Relaxed structures from a DFT study of interstitial H in amorphous In-Ga-Zn oxide (In:Ga:Zn = 5:1:6)

They can include metastable forms and reference structures, such as a clean host or a free molecule. Learned potentials proposed many of the starting structures, and made any amorphous part.

A periodic cell (Ga6HIn30O90Zn36, charge -1), relaxed in r2SCAN:
163
Lattice="12.7451 0 0 0 12.7451 0 0 0 12.7451" pbc="T T T"
Ga 3.001 5.172 0.131
O 6.824 4.516 0.163
O 8.995 12.552 0.205
O 10.57 6.302 0.279
O 1.172 11.531 0.265
O 3.748 3.515 0.514
O 4.184 6.494 0.535
O 4.794 11.026 0.507
O 9.401 8.944 0.656
O 1.31 1.69 0.817
Zn 11.348 9.278 0.776
Zn 8.632 4.027 0.888
O 1.452 5.794 0.959
Zn 12.538 2.869 1.066
Zn 2.995 11.682 1.064
Zn 12.46 12.584 1.128
Zn 8.991 10.901 1.311
O 11.027 11.143 1.311
In 5.774 3.114 1.421
O 2.616 9.461 1.507
O 7.168 7.028 1.748
In 9.209 6.989 1.697
Zn 3.294 7.599 1.81
In 9.398 1.284 1.88
In 5.637 9.618 1.935
O 11.514 1.304 2.098
O 7.697 2.59 2.115
In 2.632 2.343 2.224
O 9.23 4.947 2.455
O 12.231 8.814 2.508
O 7.632 10.06 2.492
O 12.424 3.932 2.664
O 2.958 12.691 2.785
O 4.624 2.136 2.852
O 2.894 4.315 2.994
In 1.121 5.423 3.15
O 4.81 8.038 3.109
In 1.341 9.484 3.152
O 0.434 11.472 3.15
O 9.093 12.286 3.161
O 5.935 4.622 3.389
Zn 6.242 6.64 3.421
O 2.054 7.347 3.357
In 11.08 11.451 3.441
O 9.687 7.542 3.646
O 5.263 10.992 3.581
In 4.825 0.307 3.729
Zn 10.735 4.84 3.683
O 9.583 2.288 3.921
In 7.882 3.651 3.928
Zn 7.301 11.457 3.867
Ga 1.51 12.714 3.936
O 1.31 1.836 3.959
O 12.054 6.305 4.034
Ga 11.416 8.128 3.979
Zn 8.454 9.064 4.015
In 11.802 2.268 4.127
Ga 4.253 4.373 4.23
O 6.794 0.48 4.534
O 10.382 9.843 4.567
O 11.236 0.226 4.897
Zn 9.205 0.683 4.873
O 7.243 7.576 4.854
In 3.499 7.797 4.871
O 2.461 9.752 4.912
H 11.326 3.937 4.984
O 8.971 4.897 5.223
O 4.28 5.91 5.343
Zn 4.323 10.555 5.267
O 1.501 4.884 5.434
Zn 8.901 6.754 5.435
O 7.653 10.249 5.509
O 3.872 3.127 5.583
O 12.409 8.416 5.614
O 1.433 12.359 5.717
O 4.336 12.508 5.816
In 1.773 2.825 5.908
O 7.048 2.941 5.971
In 0.115 6.353 6.016
O 12.564 2.244 6.3
Zn 6.607 8.622 6.31
O 4.683 8.947 6.303
Zn 12.378 12.711 6.422
In 6.32 0.754 6.514
O 1.965 7.411 6.544
In 10.796 9.473 6.614
O 8.659 0.295 6.711
Zn 5.448 3.543 6.77
Zn 8.485 3.991 6.815
In 1.341 9.466 6.835
O 9.879 7.614 6.861
Ga 2.824 12.456 6.92
Ga 8.167 11.211 6.958
In 3.014 5.643 7.071
O 12.396 10.673 7.212
Zn 11.702 3.443 7.547
O 11.855 5.371 7.502
O 2.308 1.359 7.633
O 2.783 10.796 7.722
O 6.594 11.723 7.749
O 5.241 1.778 7.927
O 9.731 2.992 7.905
O 9.532 10.542 7.929
O 4.577 4.59 8.082
O 1.909 4.183 8.222
O 11.813 0.31 8.253
In 9.879 0.955 8.311
O 8.275 5.495 8.306
O 6.565 8.516 8.306
Zn 4.517 8.783 8.291
In 10.345 6.324 8.482
In 3.431 2.767 8.774
O 3.548 7.129 8.829
Zn 0.705 1.273 8.93
O 0.888 9.033 9.126
Zn 12.347 11.32 9.104
O 12.221 2.83 9.406
In 7.16 6.899 9.405
Zn 8.83 3.91 9.509
In 6.436 10.88 9.623
Zn 6.001 1.553 9.651
Zn 9.598 9.747 9.72
Zn 2.443 10.544 9.691
Zn 4.208 5.492 9.794
O 4.56 10.084 9.84
O 1.267 12.147 9.835
O 10.417 7.927 9.869
In 1.958 7.473 10.139
O 7.52 2.756 10.208
In 0.903 4.222 10.181
O 10.223 4.963 10.238
O 9.691 0.906 10.357
O 1.99 2.273 10.421
O 4.737 2.905 10.43
O 0.266 6.279 10.438
Zn 12.11 8.806 10.428
O 11.176 10.663 10.528
O 5.857 5.812 10.633
O 6.435 12.72 10.644
O 8.027 10.181 10.668
O 2.698 5.3 11.02
Zn 6.264 3.917 11.146
In 11.058 2.583 11.194
Zn 9.793 6.551 11.307
O 7.969 7.171 11.339
O 2.623 9.132 11.283
Zn 10.559 12.188 11.618
In 1.364 0.469 11.678
In 8.007 1.22 11.71
Zn 3.561 2.253 11.813
Zn 4.451 9.595 11.798
O 11.995 0.766 11.937
O 12.468 3.928 12.105
O 3.42 0.374 12.202
Zn 7.906 8.999 12.156
O 12.61 8.418 12.299
Zn 5.307 12.673 12.332
In 12.536 6.12 12.512
O 6.187 1.598 12.741
O 9.497 2.601 12.663
In 6.206 6.587 12.694
O 5.975 8.745 12.659
Zn 1.37 9.607 12.708

A periodic cell (Ga6HIn30O90Zn36, charge -1), relaxed in HSE06:
163
Lattice="12.7451 0 0 0 12.7451 0 0 0 12.7451" pbc="T T T"
O 6.211 1.598 0.002
Ga 3.004 5.171 0.143
O 6.801 4.51 0.176
O 9.006 12.565 0.202
O 10.594 6.358 0.27
O 1.174 11.545 0.275
O 3.76 3.521 0.53
O 4.184 6.492 0.544
O 4.795 11.028 0.506
O 9.385 8.95 0.651
O 1.342 1.724 0.803
Zn 11.337 9.258 0.798
Zn 8.612 4.016 0.887
O 1.449 5.788 0.963
Zn 12.556 2.875 1.071
Zn 3 11.698 1.071
Zn 12.427 12.573 1.112
Zn 8.996 10.907 1.316
O 11.024 11.13 1.35
In 5.776 3.095 1.424
O 2.606 9.459 1.513
O 7.184 7.002 1.729
In 9.213 6.987 1.688
Zn 3.305 7.606 1.821
In 9.402 1.282 1.887
In 5.635 9.635 1.938
O 11.512 1.311 2.093
O 7.699 2.591 2.123
In 2.64 2.344 2.234
O 9.245 4.952 2.429
O 12.252 8.794 2.514
O 7.623 10.07 2.491
O 12.444 3.938 2.665
O 4.625 2.107 2.831
O 2.956 12.69 2.803
O 2.885 4.305 3.012
In 1.128 5.426 3.15
O 4.817 8.054 3.111
In 1.345 9.48 3.154
O 0.429 11.455 3.176
O 9.095 12.293 3.168
O 5.932 4.619 3.411
Zn 6.253 6.647 3.405
O 2.066 7.338 3.366
In 11.079 11.454 3.458
Zn 10.757 4.831 3.643
O 9.703 7.549 3.623
O 5.255 11.004 3.576
In 4.815 0.307 3.75
O 9.579 2.287 3.909
In 7.883 3.649 3.927
Zn 7.293 11.458 3.875
Ga 1.5 12.713 3.932
O 1.301 1.834 3.951
O 12.068 6.295 4.043
Ga 11.428 8.116 3.977
Zn 8.459 9.067 4.008
In 11.8 2.268 4.123
Ga 4.248 4.389 4.239
O 6.775 0.472 4.556
O 10.393 9.841 4.566
O 7.262 7.577 4.837
O 11.244 0.238 4.888
Zn 9.212 0.691 4.876
In 3.495 7.794 4.878
O 2.45 9.736 4.913
H 11.325 3.911 4.973
O 8.96 4.887 5.208
Zn 4.313 10.551 5.261
O 4.257 5.912 5.358
Zn 8.917 6.745 5.41
O 1.505 4.88 5.463
O 7.654 10.254 5.51
O 3.859 3.122 5.569
O 12.409 8.401 5.611
O 1.441 12.382 5.715
O 4.334 12.502 5.825
In 1.771 2.818 5.886
O 7.042 2.936 5.976
In 0.118 6.35 6.017
O 12.578 2.256 6.305
Zn 6.604 8.604 6.295
O 4.681 8.943 6.293
Zn 12.386 12.72 6.415
In 6.323 0.75 6.526
O 1.957 7.409 6.554
In 10.803 9.458 6.6
O 8.683 0.293 6.722
Zn 5.425 3.52 6.766
Zn 8.48 3.989 6.806
O 9.89 7.605 6.844
In 1.341 9.461 6.833
Ga 2.822 12.464 6.92
Ga 8.18 11.214 6.95
In 2.994 5.635 7.08
O 12.397 10.658 7.195
O 11.847 5.389 7.495
O 2.315 1.369 7.634
Zn 11.717 3.459 7.558
O 2.762 10.805 7.715
O 6.623 11.733 7.759
O 5.241 1.767 7.929
O 9.735 2.995 7.9
O 9.534 10.511 7.898
O 4.554 4.579 8.078
O 11.815 0.313 8.243
In 9.898 0.977 8.305
O 1.91 4.199 8.266
O 8.271 5.49 8.298
O 6.555 8.432 8.281
Zn 4.545 8.749 8.296
In 10.332 6.329 8.469
In 3.419 2.769 8.78
O 3.526 7.122 8.841
Zn 0.706 1.28 8.939
O 0.881 9.04 9.13
Zn 12.355 11.32 9.086
O 12.216 2.838 9.427
In 7.152 6.86 9.409
Zn 8.839 3.911 9.499
In 6.43 10.922 9.632
Zn 6.005 1.579 9.659
Zn 9.586 9.747 9.698
Zn 2.439 10.548 9.679
Zn 4.187 5.486 9.796
O 10.417 7.931 9.848
O 4.586 10.08 9.832
O 1.263 12.152 9.848
In 1.947 7.493 10.132
O 7.523 2.771 10.226
In 0.907 4.222 10.204
O 10.213 4.995 10.218
O 9.692 0.929 10.344
O 1.978 2.265 10.426
O 4.718 2.897 10.43
Zn 12.093 8.82 10.437
O 0.297 6.283 10.466
O 11.16 10.673 10.5
O 5.841 5.805 10.637
O 8 10.155 10.637
O 6.443 12.738 10.65
O 2.699 5.27 11.042
In 11.075 2.569 11.212
Zn 6.244 3.91 11.159
Zn 9.799 6.57 11.297
O 7.956 7.151 11.329
O 2.627 9.139 11.27
Zn 10.549 12.203 11.58
In 1.371 0.464 11.687
In 8.018 1.235 11.715
Zn 3.53 2.271 11.822
Zn 4.459 9.597 11.794
O 12.002 0.758 11.938
O 12.455 3.936 12.105
Zn 7.891 8.982 12.139
O 3.42 0.383 12.205
O 12.612 8.44 12.3
Zn 5.305 12.69 12.335
In 12.548 6.13 12.518
O 9.504 2.601 12.66
In 6.197 6.581 12.696
O 5.967 8.735 12.677
Zn 1.382 9.617 12.704

A periodic cell (Ga6HIn30O90Zn36, charge -1), relaxed in r2SCAN:
163
Lattice="12.7451 0 0 0 12.7451 0 0 0 12.7451" pbc="T T T"
O 6.225 1.288 0.122
In 6.154 6.441 0.113
O 9.092 12.679 0.146
O 6.425 4.316 0.172
Ga 2.935 5.131 0.21
O 1.125 11.488 0.245
O 3.614 3.406 0.548
O 4.873 10.75 0.5
O 9.364 8.677 0.604
Zn 8.408 4.132 0.678
O 4.139 6.415 0.711
Zn 11.367 9.283 0.835
O 1.25 1.613 0.91
O 1.324 5.716 0.963
Zn 12.49 2.839 1.076
Zn 3.019 11.508 1.07
H 8.813 9.193 1.248
Zn 12.426 12.496 1.164
In 5.688 2.85 1.399
O 10.912 11.072 1.412
Zn 8.925 11.308 1.402
O 2.514 9.52 1.603
In 9.415 1.484 1.83
In 8.89 6.86 1.809
Zn 3.214 7.669 1.82
In 5.824 9.407 1.934
O 6.863 7.332 1.965
O 11.494 1.263 2.074
In 2.591 2.36 2.241
O 7.636 2.586 2.159
O 9.124 4.877 2.397
O 7.847 10.028 2.389
O 12.133 8.799 2.608
O 12.277 3.869 2.822
O 2.98 12.563 2.771
O 4.556 2.127 2.948
O 2.822 4.323 3.04
In 1.036 5.436 3.169
O 4.656 8.119 3.197
In 1.241 9.495 3.218
O 0.351 11.504 3.151
O 9.069 12.405 3.157
O 1.94 7.363 3.373
O 5.898 4.682 3.489
O 5.395 10.929 3.529
In 11.002 11.383 3.535
Zn 10.639 4.835 3.614
Zn 6.014 6.678 3.636
O 9.62 7.524 3.63
In 4.846 0.233 3.655
Zn 7.333 11.471 3.847
O 9.697 2.432 3.923
In 7.817 3.71 3.906
Ga 1.535 12.682 3.899
O 1.341 1.806 3.972
In 11.858 2.122 4.086
O 11.954 6.211 4.144
Ga 11.348 8.066 4.081
Zn 8.494 9.067 4.154
Ga 4.203 4.398 4.262
O 6.79 0.513 4.488
O 10.36 9.803 4.724
Zn 9.158 0.825 4.839
O 11.183 0.2 4.948
O 7.2 7.579 4.924
In 3.366 7.81 4.909
O 2.396 9.783 4.954
O 9.181 4.86 5.128
Zn 4.326 10.532 5.199
O 1.527 4.981 5.448
O 4.277 5.973 5.356
Zn 8.834 6.681 5.471
O 7.606 10.29 5.484
O 3.84 3.221 5.665
O 12.331 8.332 5.708
O 1.404 12.396 5.686
O 4.335 12.512 5.726
In 1.72 2.918 5.923
O 7.076 3.018 5.91
O 12.402 2.696 6.061
In 0.098 6.323 6.135
Zn 6.566 8.68 6.335
O 4.632 8.961 6.308
Zn 12.337 12.425 6.384
In 6.295 0.735 6.47
O 8.578 0.362 6.636
O 1.956 7.431 6.634
Zn 8.608 3.952 6.727
Zn 5.491 3.565 6.781
Ga 2.829 12.549 6.833
O 9.496 7.691 6.926
In 10.815 9.333 6.871
Ga 8.177 11.259 6.909
In 1.421 9.475 6.955
In 3.081 5.669 7.132
O 12.462 10.631 7.275
O 11.646 5.463 7.548
O 2.281 1.44 7.566
Zn 11.625 3.52 7.64
O 2.862 10.921 7.657
O 6.592 11.703 7.735
O 5.245 1.771 7.885
O 9.727 2.873 7.861
O 9.618 10.834 7.893
O 11.896 0.375 8.143
In 9.898 0.825 8.243
O 1.941 4.213 8.222
O 4.661 4.598 8.153
O 8.3 5.362 8.197
O 6.505 8.597 8.336
Zn 4.462 8.786 8.29
In 10.252 6.544 8.617
In 3.453 2.797 8.771
O 3.616 7.095 8.854
O 11.095 8.482 8.936
Zn 0.747 1.314 8.952
Zn 12.4 11.428 9.117
In 7.218 6.857 9.177
O 1.281 9.184 9.267
O 12.303 2.859 9.378
Zn 8.775 3.802 9.393
Zn 5.973 1.425 9.611
Zn 9.732 9.806 9.63
Zn 2.588 10.738 9.608
In 6.464 10.751 9.579
O 1.319 12.227 9.846
Zn 4.349 5.554 9.873
O 4.49 10.08 9.875
O 7.453 2.695 10.185
In 2.056 7.415 10.247
O 9.686 0.946 10.293
In 0.968 4.214 10.25
O 10.218 4.658 10.291
O 8.928 7.374 10.283
O 2.029 2.258 10.443
O 4.747 2.773 10.438
Zn 12.296 8.981 10.366
O 0.353 6.249 10.472
O 11.231 10.78 10.523
O 6.082 5.875 10.634
O 8.143 10.167 10.591
O 6.421 12.607 10.613
Zn 6.22 3.915 11.045
In 11.012 2.674 11.129
O 2.826 5.249 11.063
Zn 10.592 12.293 11.537
Zn 9.869 6.073 11.558
In 1.346 0.471 11.746
In 7.973 1.201 11.658
Zn 8.095 8.61 11.711
O 2.801 8.663 11.689
Zn 3.569 2.155 11.823
Zn 4.569 9.356 11.777
O 11.99 0.848 11.924
O 12.476 3.862 12.139
O 12.541 8.558 12.243
O 3.433 0.257 12.268
O 6.234 8.498 12.325
Zn 5.304 12.44 12.296
In 12.323 6.127 12.518
O 9.409 2.658 12.655
O 8.35 6.048 12.703
Zn 1.411 9.561 12.688

A periodic cell (Ga6HIn30O90Zn36, charge -1), relaxed in HSE06:
163
Lattice="12.7451 0 0 0 12.7451 0 0 0 12.7451" pbc="T T T"
O 6.255 1.225 0.145
O 9.111 12.648 0.132
O 6.433 4.277 0.201
Ga 2.959 5.127 0.218
O 1.111 11.477 0.25
O 5.013 10.577 0.456
O 3.635 3.401 0.566
O 9.327 8.722 0.589
Zn 8.41 4.135 0.687
O 4.167 6.428 0.682
Zn 11.385 9.28 0.841
O 1.302 1.614 0.914
O 1.353 5.727 0.977
Zn 12.518 2.813 1.091
Zn 2.994 11.515 1.085
Zn 12.389 12.493 1.134
H 8.77 9.225 1.228
In 5.716 2.787 1.398
O 10.914 11.061 1.448
Zn 8.937 11.329 1.433
O 2.539 9.537 1.614
In 8.815 6.901 1.769
O 6.782 7.48 1.787
Zn 3.218 7.656 1.824
In 9.414 1.503 1.864
O 11.498 1.254 2.102
In 5.769 9.495 2.115
O 7.616 2.567 2.242
In 2.599 2.403 2.258
O 9.043 4.935 2.413
O 7.822 10.085 2.422
O 12.199 8.75 2.569
O 12.276 3.88 2.818
O 2.998 12.532 2.809
O 4.551 2.114 2.931
O 2.808 4.351 3.061
In 1.019 5.455 3.17
O 4.63 8.115 3.233
In 1.263 9.493 3.227
O 0.362 11.487 3.182
O 9.073 12.456 3.179
O 1.953 7.359 3.388
O 5.88 4.749 3.531
Zn 6.022 6.717 3.527
O 9.623 7.573 3.543
In 11.02 11.45 3.537
Zn 10.601 4.83 3.583
O 5.38 10.972 3.615
In 4.814 0.268 3.735
O 9.729 2.488 3.923
In 7.78 3.739 3.938
Zn 7.34 11.527 3.891
Ga 1.53 12.698 3.888
O 1.337 1.822 3.961
Ga 11.36 8.066 4.027
In 11.871 2.155 4.094
O 11.929 6.204 4.135
Zn 8.531 9.133 4.138
Ga 4.18 4.449 4.288
O 6.759 0.543 4.536
O 10.4 9.834 4.66
O 7.193 7.644 4.816
Zn 9.194 0.889 4.867
In 3.353 7.798 4.948
O 11.195 0.24 4.955
O 2.393 9.76 4.976
O 9.14 4.892 5.131
Zn 4.293 10.546 5.293
O 4.213 5.966 5.429
Zn 8.818 6.727 5.352
O 1.488 4.988 5.486
O 7.638 10.322 5.497
O 3.808 3.199 5.623
O 12.327 8.332 5.657
O 1.416 12.454 5.678
O 4.332 12.524 5.775
In 1.706 2.926 5.927
O 7.062 3.074 5.931
O 12.399 2.727 6.074
In 0.058 6.338 6.13
Zn 6.602 8.661 6.326
O 4.651 8.938 6.323
Zn 12.356 12.458 6.386
In 6.31 0.727 6.514
O 8.595 0.411 6.659
O 1.921 7.43 6.664
Zn 5.428 3.525 6.772
Zn 8.554 4.055 6.769
O 9.485 7.784 6.779
In 10.848 9.383 6.79
Ga 8.211 11.301 6.909
Ga 2.812 12.579 6.851
In 1.434 9.469 6.974
In 3.015 5.654 7.174
O 12.5 10.645 7.241
O 2.267 1.462 7.582
O 11.58 5.53 7.552
O 2.847 10.939 7.637
Zn 11.617 3.58 7.67
O 9.684 10.868 7.815
O 6.643 11.713 7.765
O 5.228 1.741 7.894
O 9.707 2.937 7.856
O 11.892 0.391 8.141
O 4.577 4.529 8.151
In 9.92 0.917 8.252
O 1.904 4.202 8.276
O 8.279 5.448 8.268
O 6.543 8.552 8.33
Zn 4.51 8.722 8.302
In 10.134 6.678 8.47
In 3.423 2.775 8.813
O 3.608 7.061 8.875
O 11.097 8.528 8.85
Zn 0.729 1.338 8.971
Zn 12.436 11.441 9.088
O 1.296 9.175 9.267
O 12.287 2.874 9.401
Zn 8.722 3.824 9.408
In 7.161 6.913 9.413
Zn 9.788 9.9 9.548
Zn 5.954 1.346 9.616
Zn 2.612 10.731 9.588
In 6.485 10.703 9.576
O 4.507 10.069 9.832
Zn 4.317 5.488 9.864
O 1.344 12.229 9.85
O 7.447 2.602 10.178
O 9.709 0.943 10.296
In 0.956 4.2 10.297
O 9.025 7.331 10.263
In 2.062 7.415 10.26
Zn 12.285 8.963 10.333
O 2.006 2.224 10.486
O 4.711 2.654 10.465
O 10.122 4.46 10.485
O 0.385 6.245 10.511
O 8.211 10.202 10.531
O 11.279 10.793 10.495
O 6.064 5.645 10.597
O 6.42 12.539 10.633
Zn 6.199 3.756 11.097
O 2.823 5.199 11.085
In 11.007 2.653 11.185
Zn 10.594 12.282 11.514
Zn 9.902 6.023 11.556
O 6.312 8.183 11.582
Zn 8.207 8.643 11.649
In 7.988 1.154 11.662
O 2.836 8.645 11.687
Zn 4.654 9.239 11.707
In 1.348 0.436 11.754
Zn 3.533 2.104 11.878
O 12 0.826 11.96
O 12.5 3.84 12.163
O 12.55 8.589 12.221
O 3.45 0.175 12.326
Zn 5.329 12.366 12.312
In 12.343 6.118 12.544
O 9.386 2.609 12.736
O 8.341 6.043 12.691
In 6.155 6.41 12.736
Zn 1.44 9.546 12.679

A periodic cell (Ga6In30O90Zn36), relaxed in r2SCAN:
162
Lattice="12.7451 0 0 0 12.7451 0 0 0 12.7451" pbc="T T T"
O 6.244 1.235 0.172
O 6.523 4.306 0.198
Ga 3.077 5.109 0.217
O 1.087 11.437 0.21
O 9.078 12.508 0.176
O 4.975 10.569 0.432
O 3.711 3.392 0.549
O 9.426 8.831 0.512
O 4.229 6.445 0.666
O 1.281 1.745 0.822
Zn 8.48 4.128 0.81
Zn 11.36 9.232 0.847
O 1.5 5.769 1.021
Zn 12.473 2.878 1.113
Zn 3.004 11.485 1.072
Zn 12.398 12.476 1.146
Zn 8.99 10.823 1.158
In 5.754 2.84 1.431
O 10.976 11.053 1.413
O 2.526 9.532 1.594
O 6.757 7.516 1.742
In 9.393 1.35 1.829
In 8.822 7.163 1.757
Zn 3.221 7.644 1.809
O 11.517 1.268 2.081
In 5.768 9.511 2.124
In 2.606 2.38 2.237
O 7.699 2.621 2.191
O 9.07 5.109 2.416
O 12.21 8.68 2.539
O 7.767 10.134 2.514
O 2.953 12.642 2.727
O 12.267 3.948 2.809
O 4.565 2.191 2.979
O 2.832 4.346 3.036
O 0.36 11.501 3.147
O 4.624 8.101 3.21
In 1.25 9.497 3.22
O 9.099 12.481 3.234
In 1.054 5.449 3.262
O 1.958 7.369 3.388
O 5.913 4.728 3.451
Zn 6.021 6.704 3.492
In 10.99 11.501 3.508
Zn 10.603 4.92 3.592
O 9.637 7.632 3.595
O 5.309 10.993 3.597
In 4.795 0.292 3.702
Zn 7.356 11.588 3.823
O 9.732 2.523 3.934
In 7.842 3.768 3.924
Ga 1.508 12.721 3.878
O 1.32 1.85 3.952
In 11.855 2.199 4.099
Ga 11.378 8.109 4.066
Zn 8.54 9.2 4.147
Ga 4.23 4.393 4.248
O 11.94 6.245 4.189
O 6.745 0.579 4.477
O 10.443 9.872 4.673
O 7.165 7.662 4.778
Zn 9.213 0.915 4.876
In 3.378 7.802 4.932
O 11.227 0.275 4.967
O 2.396 9.776 4.961
O 9.175 4.937 5.151
Zn 8.788 6.764 5.321
Zn 4.295 10.565 5.268
O 4.267 5.953 5.37
O 1.501 5.003 5.472
O 7.623 10.354 5.498
O 3.829 3.218 5.652
O 12.371 8.38 5.705
O 1.417 12.442 5.667
O 4.33 12.544 5.761
In 1.716 2.93 5.938
O 7.086 3.085 5.908
O 12.403 2.746 6.098
In 0.077 6.354 6.181
Zn 6.612 8.705 6.285
O 4.656 8.957 6.294
Zn 12.363 12.495 6.403
In 6.307 0.745 6.471
O 8.563 0.42 6.633
O 1.96 7.427 6.699
O 9.447 7.86 6.743
Zn 5.484 3.553 6.772
Zn 8.58 4.057 6.752
In 10.84 9.453 6.797
Ga 2.818 12.57 6.84
In 1.413 9.485 6.925
Ga 8.18 11.312 6.926
In 3.093 5.643 7.125
O 12.502 10.688 7.282
O 2.266 1.446 7.587
O 11.567 5.522 7.573
O 2.861 10.923 7.63
Zn 11.583 3.563 7.672
O 9.702 2.886 7.837
O 6.616 11.747 7.789
O 5.252 1.758 7.891
O 9.681 10.966 7.866
O 11.903 0.403 8.175
O 1.938 4.195 8.22
O 4.623 4.529 8.157
Zn 4.496 8.808 8.247
In 9.891 0.83 8.255
O 8.246 5.45 8.263
O 6.546 8.665 8.298
In 10.082 6.708 8.396
In 3.47 2.75 8.786
O 3.743 7.059 8.848
O 11.08 8.547 8.843
Zn 0.739 1.336 8.967
Zn 12.434 11.449 9.129
Zn 8.671 3.763 9.321
O 1.295 9.196 9.287
O 12.29 2.877 9.426
In 7.069 6.998 9.391
Zn 5.975 1.314 9.599
Zn 9.804 9.918 9.578
In 6.482 10.685 9.587
Zn 2.62 10.777 9.582
O 4.466 10.058 9.849
Zn 4.36 5.442 9.878
O 1.355 12.247 9.851
In 2.161 7.447 10.142
O 7.472 2.556 10.181
In 0.995 4.204 10.189
O 8.975 7.367 10.2
O 9.717 0.879 10.319
O 10.167 4.424 10.334
Zn 12.305 8.919 10.308
O 0.414 6.282 10.35
O 2.022 2.257 10.477
O 4.745 2.659 10.465
O 6.116 5.614 10.603
O 8.24 10.255 10.556
O 11.341 10.735 10.572
O 6.396 12.527 10.658
Zn 6.251 3.716 11.128
O 2.817 5.226 11.078
In 10.987 2.63 11.183
Zn 9.439 5.798 11.254
O 6.347 8.195 11.478
Zn 10.602 12.239 11.571
In 7.99 1.076 11.681
O 2.811 8.563 11.732
Zn 8.264 8.704 11.7
Zn 4.641 9.217 11.705
In 1.348 0.456 11.757
O 11.994 0.849 11.948
Zn 3.575 2.086 11.868
O 12.366 4.089 12.228
O 3.437 0.177 12.341
O 12.509 8.324 12.25
Zn 5.326 12.366 12.345
In 0.036 6.187 12.398
O 9.404 2.588 12.72
O 8.44 6.105 12.738
In 6.21 6.43 12.706
Zn 1.431 9.525 12.665
